Relaxed point defects in CaPt4Ga2 (P42/mnm)

Each is one defect in a periodic cell, named by the atoms that it adds and removes. Nearby atoms may have rearranged, and its site needn't be the most stable one. Unless it was free, the lattice is the bulk crystal's, which may come from another functional.

One Ga vacancy (Ca8Ga15Pt32), relaxed in PBEsol:
55
Lattice="-7.7171 -7.7171 0 0 7.7171 7.966 -15.4341 15.4341 15.9321" pbc="T T T"
Ca -7.422 -7.422 0
Ga -2.013 -2.013 0
Pt -7.035 -5.104 1.963
Pt -2.597 -0.626 2.004
Ga -1.709 1.738 1.99
Ga -9.87 -2.153 4.001
Pt -3.221 1.261 3.976
Ga -5.608 2.109 3.985
Pt -1.255 3.21 3.991
Pt -10.314 -0.626 5.962
Ga -9.426 1.738 5.976
Pt -7.035 2.614 6.003
Ca -3.964 3.753 6.122
Pt -10.937 1.262 7.966
Ga -13.32 2.114 7.966
Pt -8.943 3.207 7.966
Pt -6.495 4.479 7.966
Ga -9.856 5.578 7.966
Pt -4.477 6.42 7.966
Ca -7.733 7.701 7.966
Ga -5.98 5.96 9.945
Ga -9.474 9.454 9.945
Pt -14.806 2.591 9.951
Ca -11.589 3.845 9.968
Pt -8.369 5.106 9.966
Pt -10.328 7.065 9.966
Pt -5.126 8.345 9.951
Pt -14.174 4.497 11.942
Ca -7.74 7.694 11.937
Pt -8.972 10.928 11.941
Pt -12.224 6.462 11.957
Ca -15.457 7.694 11.961
Pt -10.938 8.978 11.956
Pt -18.045 7.065 13.932
Pt -12.843 8.345 13.948
Pt -14.806 10.308 13.948
Ca -11.589 11.562 13.93
Pt -8.369 12.823 13.932
Ga -13.697 5.96 13.953
Ga -17.191 9.454 13.953
Pt -18.672 8.939 15.932
Pt -16.731 10.957 15.932
Pt -14.172 12.214 15.932
Pt -12.228 14.208 15.932
Ca -19.398 11.47 17.776
Pt -16.06 12.837 17.936
Ga -13.696 13.725 17.922
Pt -12.821 16.116 17.895
Pt -21.891 12.214 19.922
Ga -17.587 13.281 19.897
Pt -19.941 14.179 19.907
Ga -13.325 17.543 19.913
Ga -21.413 13.725 21.908
Pt -20.538 16.116 21.935
Pt -16.06 20.554 21.894
